Relaxed point defects in CdP2 (P43212)

Each is one defect in a periodic cell, named by the atoms that it adds and removes. Nearby atoms may have rearranged, and its site needn't be the most stable one. Unless it was free, the lattice is the bulk crystal's, which may come from another functional.

One interstitial Mn atom (Cd32MnP64, net moment 3 μB), relaxed in r2SCAN with the lattice free:
97
Lattice="10.6808 0.0225 -0.0142 0.0225 10.6894 0.0303 15.9611 -15.9441 19.8478" pbc="T T T"
Cd 3.344 0.8 0.977
Cd 8.682 0.824 0.962
Cd 3.35 6.159 0.987
Cd 8.703 6.159 0.961
P 1.527 -1.035 1.296
P 6.864 -1.018 1.274
P 1.535 4.313 1.308
P 6.89 4.316 1.304
P 5.24 -0.132 2.5
P 10.575 -0.119 2.488
P 2.576 2.793 2.461
P 7.925 2.805 2.469
P 5.25 5.209 2.505
P 10.582 5.222 2.503
P 2.586 8.139 2.488
P 7.928 8.149 2.456
P 9.535 -1.644 3.638
P 4.207 -1.658 3.653
P 4.219 3.685 3.661
P 9.555 3.705 3.673
Cd 6.038 1.852 3.989
Cd 11.371 1.867 3.978
Cd 6.046 7.192 3.991
Cd 11.368 7.204 3.984
Cd 8.827 -0.672 5.89
Cd 14.164 -0.673 5.886
Cd 8.837 4.655 5.936
Cd 14.196 4.652 5.909
P 6.977 -4.2 6.224
P 12.32 -4.249 6.183
P 12.329 1.147 6.236
P 7.019 1.158 6.246
P 10.811 -5.261 7.378
P 16.144 -5.218 7.374
P 7.875 -2.561 7.426
P 13.224 -2.609 7.367
P 10.804 0.105 7.384
P 16.176 0.107 7.35
P 13.238 2.774 7.443
P 7.924 2.77 7.488
P 11.668 -1.612 8.483
P 11.723 -6.873 8.604
P 17.053 -6.842 8.582
P 17.06 -1.495 8.601
Cd 15.264 1.992 8.833
Cd 9.826 -3.394 8.901
Cd 15.212 -3.319 8.914
Cd 9.927 1.966 9.013
Cd 12.548 -0.944 10.7
Cd 12.726 -6.022 10.803
Cd 17.943 -6.04 10.845
Cd 17.998 -0.727 10.882
P 9.124 -4.244 11.203
P 14.525 -4.186 11.23
P 14.697 1.334 11.196
P 9.115 1.093 11.3
Mn 12.591 -9.595 12.198
P 18.715 -8.022 12.329
P 13.843 -7.743 12.321
P 10.785 -5.166 12.36
P 13.432 -2.719 12.387
P 18.801 -2.699 12.382
P 16.145 -5.087 12.457
P 16.165 0.257 12.455
P 10.546 0.191 12.753
P 17.2 -8.96 13.618
P 11.822 -3.69 13.581
P 17.158 -3.553 13.598
Cd 20.457 -6.922 13.904
Cd 15.294 -1.722 13.92
P 11.331 -8.937 13.969
Cd 20.642 -1.934 14.028
Cd 15.525 -7.046 14.088
Cd 17.89 -9.948 15.872
Cd 23.184 -4.575 15.866
Cd 17.795 -4.501 15.901
Cd 23.134 -9.91 15.974
P 19.698 -11.772 16.239
P 14.318 -11.731 16.182
P 14.357 -6.392 16.246
P 19.614 -6.338 16.223
P 15.854 -10.708 17.34
P 18.764 -13.372 17.444
P 24.092 -13.355 17.367
P 18.769 -8.025 17.4
P 24.142 -8.007 17.432
P 21.179 -5.35 17.353
P 15.855 -5.338 17.417
P 21.176 -10.734 17.452
P 20.282 -14.435 18.579
P 25.597 -14.376 18.56
P 14.98 -9.084 18.583
P 20.275 -9.054 18.586
Cd 16.762 -12.587 18.903
Cd 22.123 -12.636 18.927
Cd 16.807 -7.255 18.915
Cd 22.124 -7.236 18.89
